Relaxed structures: TiN(001) on Sn-ended Zr2SnC(0001) (211 MAX structure)

The metal film is strained to fit the substrate, and the learned potential PET-MAD placed it. DFT then relaxed the substrate's upper half and the film's two nearest planes, with the rest of the film rigid.

The substrate's slab alone (14 C, 14 Sn and 28 Zr atoms), relaxed in r2SCAN+rVV10:
56
Lattice="5.0483 -2.9146 0 3.3655 11.6585 0 0 0 32.6171" pbc="T T F"
Zr 1.681 -0.967 5.5
Zr 5.047 -0.967 5.5
Zr 3.364 1.947 5.5
Zr 1.681 4.862 5.5
Zr 5.047 4.862 5.5
Zr 3.364 7.777 5.5
Zr 6.729 7.777 5.5
C 5.047 -2.91 6.723
C 3.364 0.004 6.723
C 1.681 2.919 6.723
C 5.047 2.919 6.723
C 3.364 5.834 6.723
C 6.729 5.834 6.723
C 5.047 8.748 6.723
Zr 3.364 -1.939 7.977
Zr 1.681 0.976 7.977
Zr 5.047 0.976 7.977
Zr 3.364 3.89 7.977
Zr 6.73 3.89 7.977
Zr 5.047 6.805 7.977
Zr 3.364 9.72 7.977
Sn 1.683 -0.972 10.399
Sn 5.048 -0.972 10.399
Sn 3.366 1.943 10.399
Sn 1.683 4.858 10.399
Sn 5.048 4.858 10.399
Sn 3.366 7.772 10.399
Sn 6.731 7.772 10.399
Zr 3.366 -1.943 12.805
Zr 1.683 0.972 12.805
Zr 5.048 0.972 12.805
Zr 3.365 3.886 12.805
Zr 6.731 3.886 12.805
Zr 5.048 6.801 12.805
Zr 3.365 9.715 12.805
C 0 0 14.052
C 3.365 0 14.052
C 1.683 2.915 14.052
C 5.048 2.915 14.052
C 3.365 5.829 14.052
C 6.731 5.829 14.052
C 5.048 8.744 14.052
Zr 1.683 -0.971 15.295
Zr 5.048 -0.971 15.295
Zr 3.366 1.944 15.295
Zr 1.683 4.858 15.295
Zr 5.048 4.858 15.295
Zr 3.366 7.773 15.295
Zr 6.731 7.773 15.295
Sn 1.683 0.97 17.868
Sn 5.048 0.97 17.868
Sn 3.365 3.885 17.868
Sn 6.731 3.885 17.868
Sn 5.048 6.799 17.868
Sn 3.365 9.714 17.868
Sn 6.731 9.714 17.868

The strained film alone (32 N and 32 Ti atoms), relaxed in r2SCAN+rVV10:
64
Lattice="5.0483 -2.9146 0 3.3655 11.6585 0 0 0 32.6171" pbc="T T F"
N 3.086 -0.091 20.051
N 0.561 1.367 20.051
N 4.558 2.46 20.051
N 2.034 3.917 20.051
N 6.03 5.01 20.051
N 3.506 6.467 20.051
N 7.503 7.56 20.051
N 4.979 9.018 20.051
Ti 5.084 0.456 20.217
Ti 2.56 1.913 20.217
Ti 6.557 3.006 20.217
Ti 4.032 4.464 20.217
Ti 5.505 7.014 20.217
Ti 2.981 8.471 20.217
Ti 6.977 9.564 20.217
Ti 4.453 11.021 20.217
Ti 3.086 -0.09 22.233
N 5.084 0.456 22.232
Ti 0.562 1.367 22.233
N 2.56 1.914 22.232
Ti 4.558 2.46 22.233
N 6.556 3.007 22.232
Ti 2.034 3.917 22.233
N 4.032 4.464 22.232
Ti 6.031 5.01 22.233
Ti 3.506 6.468 22.233
N 5.505 7.014 22.232
Ti 7.503 7.561 22.233
N 2.981 8.471 22.232
Ti 4.979 9.018 22.233
N 6.977 9.564 22.232
N 4.453 11.022 22.232
N 3.085 -0.091 24.375
Ti 5.084 0.456 24.375
N 0.561 1.366 24.375
Ti 2.559 1.913 24.375
N 4.558 2.459 24.375
Ti 6.556 3.006 24.375
N 2.034 3.917 24.375
Ti 4.032 4.463 24.375
N 6.03 5.01 24.375
N 3.506 6.467 24.375
Ti 5.504 7.014 24.375
N 7.503 7.56 24.375
Ti 2.98 8.471 24.375
N 4.979 9.017 24.375
Ti 6.977 9.564 24.375
Ti 4.453 11.021 24.375
Ti 3.085 -0.091 26.488
N 5.084 0.456 26.488
Ti 0.561 1.366 26.488
N 2.559 1.913 26.488
Ti 4.558 2.459 26.488
N 6.556 3.006 26.488
Ti 2.034 3.917 26.488
N 4.032 4.463 26.488
Ti 6.03 5.01 26.488
Ti 3.506 6.467 26.488
N 5.504 7.014 26.488
Ti 7.503 7.56 26.488
N 2.98 8.471 26.488
Ti 4.979 9.017 26.488
N 6.977 9.564 26.488
N 4.453 11.021 26.488
